Relaxed structures from a DFT study of the aqueous cleavage of the Si-H bond of SiH(SiH3)2-H (a cluster model of silicon) by F⁻; 2 further explicit waters

They can include metastable forms and fragments. Learned potentials proposed many of the starting structures.

The reactants' complex (1 F, 12 H, 2 O and 3 Si atoms, charge -1, singlet), relaxed in B3LYP-D4 in a continuum of water:
18
pbc="F F F"
Si -2.262 -0.532 -0.204
Si -0.933 1.391 -0.337
Si 1.125 0.966 -1.372
H -1.66 2.441 -1.117
F 0.382 -0.744 0.928
O 1.307 -2.858 -0.174
O 1.413 0.642 2.813
H -1.677 -1.661 -0.97
H -3.608 -0.276 -0.803
H -2.507 -0.96 1.197
H -0.723 1.978 1.014
H 2.269 1.094 -0.434
H 1.371 1.939 -2.479
H 1.153 -0.386 -1.989
H 0.944 -2.021 0.247
H 1.389 -2.639 -1.114
H 1.012 1.519 2.728
H 1.006 0.107 2.067

The products' complex (1 F, 12 H, 2 O and 3 Si atoms, charge -1, singlet), relaxed in B3LYP-D4 in a continuum of water:
18
pbc="F F F"
Si -1.141 1.258 -1.002
Si -1.12 -0.563 0.485
Si 0.979 -1.264 1.279
H 1.228 2.129 1.29
F -0.499 -1.526 -1.149
O 1.514 -1.126 -2.794
O -1.772 0.205 1.937
H 0.211 1.505 -1.584
H -2.055 1.019 -2.159
H -1.574 2.549 -0.386
H -2.237 -1.541 0.436
H 1.117 -2.751 1.24
H 1.27 -0.854 2.686
H 2.089 -0.719 0.446
H 0.763 -1.256 -2.161
H 1.773 -0.201 -2.67
H -1.243 0.943 2.273
H 0.698 2.194 1.833

An intermediate (1 F, 12 H, 2 O and 3 Si atoms, charge -1, singlet), relaxed in B3LYP-D4 in a continuum of water:
18
pbc="F F F"
Si -1.116 1.72 -0.74
Si 0.01 1.186 1.244
Si 0.03 -1.045 1.96
H -1.318 1.422 2.046
F 1.667 0.937 0.285
O -0.721 -1.919 -1.761
O 1.811 -0.836 -1.63
H -1.547 3.152 -0.722
H -2.372 0.92 -0.84
H -0.378 1.524 -2.021
H 0.757 2.234 2.001
H 1.062 -1.944 1.368
H -1.296 -1.675 1.693
H 0.22 -1.111 3.442
H 0.184 -1.524 -1.728
H -1.213 -1.351 -2.372
H 2.431 -1.519 -1.334
H 1.786 -0.172 -0.891
